Relaxed point defects in TmAu3 (I4/mmm)

Each is one defect in a periodic cell, named by the atoms that it adds and removes. Nearby atoms may have rearranged, and its site needn't be the most stable one. Unless it was free, the lattice is the bulk crystal's, which may come from another functional.

One Tm vacancy (Au36Tm11), relaxed in r2SCAN:
47
Lattice="-6.5364 -6.5364 -4.045 6.5364 -6.5364 -4.045 4.3576 -4.3576 8.0901" pbc="T T T"
Au 0.032 -11.014 -6.172
Tm -2.146 -10.901 -4.067
Tm 2.164 -10.888 -4.089
Au -0.015 -8.712 -4.118
Au 0.02 -13.067 -4.021
Au -4.319 -8.734 -4.033
Au 4.332 -8.73 -4.008
Tm 2.181 -6.546 -3.977
Au 6.587 -8.54 -2.138
Au -4.396 -6.52 -2.085
Au 4.532 -6.5 -2.141
Au 2.166 -13.062 -2.01
Au 0.008 -10.873 -2.008
Au 4.319 -10.916 -2.045
Au 2.099 -8.76 -2
Au -2.16 -8.685 -2.023
Au -0.05 -6.565 -1.978
Au -2.19 -4.387 -2.034
Au 2.18 -4.339 -2.001
Au 6.538 -10.857 -0.069
Tm 4.382 -8.683 -0.114
Au 2.196 -6.535 -0.084
Tm 4.371 -13.095 -0.012
Tm -0.014 -4.335 0.012
Au 2.162 -10.895 0.084
Tm -0.025 -8.748 0.114
Au -2.18 -6.574 0.069
Au 2.177 -13.092 2.001
Au 6.548 -13.044 2.034
Au 4.408 -10.866 1.978
Au 2.258 -8.67 2
Au 6.517 -8.745 2.023
Au 4.35 -6.558 2.008
Au 0.038 -6.514 2.045
Au 2.191 -4.369 2.01
Au -0.174 -10.93 2.141
Au 8.754 -10.91 2.085
Au -2.23 -8.89 2.138
Tm 2.176 -10.885 3.977
Au 0.025 -8.701 4.008
Au 8.677 -8.696 4.033
Au 4.338 -4.364 4.021
Tm 2.179 -2.179 4.045
Au 4.373 -8.719 4.118
Tm 2.193 -6.543 4.089
Tm 6.503 -6.529 4.067
Au 4.326 -6.417 6.172

One Au vacancy (Au35Tm12), relaxed in r2SCAN:
47
Lattice="-6.5364 -6.5364 -4.045 6.5364 -6.5364 -4.045 4.3576 -4.3576 8.0901" pbc="T T T"
Tm -0.005 -13.038 -7.975
Tm -2.13 -10.878 -4.167
Au -0.001 -8.724 -4.162
Au 0.006 -13.051 -4.118
Tm 2.142 -10.897 -4.147
Au 4.371 -8.746 -3.985
Au 0.001 -10.874 -2.106
Au -2.153 -8.727 -2.053
Au 2.142 -8.734 -2.051
Au 2.182 -13.068 -2.024
Au 4.297 -10.965 -2.008
Au 6.576 -8.731 -1.994
Au -4.333 -6.57 -2.009
Au 0.002 -6.523 -2.023
Au 4.322 -6.536 -2.03
Au -2.135 -4.337 -2.008
Au 2.133 -4.343 -2.03
Tm -0.017 -13.052 -0.017
Au -2.156 -10.884 0.008
Au 2.149 -10.883 -0.005
Au 6.544 -10.899 -0.04
Tm -4.331 -8.736 0.034
Tm -0.01 -8.722 -0.002
Tm 4.347 -8.71 -0.037
Au -2.176 -6.565 0.002
Au 2.16 -6.537 0.015
Au 2.173 -2.181 -0.009
Au 2.183 -15.24 0.059
Tm 4.351 -13.124 0.112
Tm -0.002 -4.374 0.059
Au 6.579 -13.055 2.015
Au 2.141 -13.045 2.009
Au 4.354 -10.858 1.999
Au 2.178 -8.71 2.018
Au 6.525 -8.716 2.009
Au 4.383 -6.483 1.972
Au 2.254 -4.343 1.997
Au -0.03 -10.878 2.051
Au 8.746 -10.915 2.051
Au -2.173 -8.74 2.112
Au -0.045 -6.587 2.052
Tm 2.182 -10.885 4.046
Tm 6.533 -10.891 4.035
Au 4.353 -8.688 4.024
Tm 2.195 -6.524 4.012
Au -0.014 -8.724 4.155
Au 4.343 -6.521 6.105
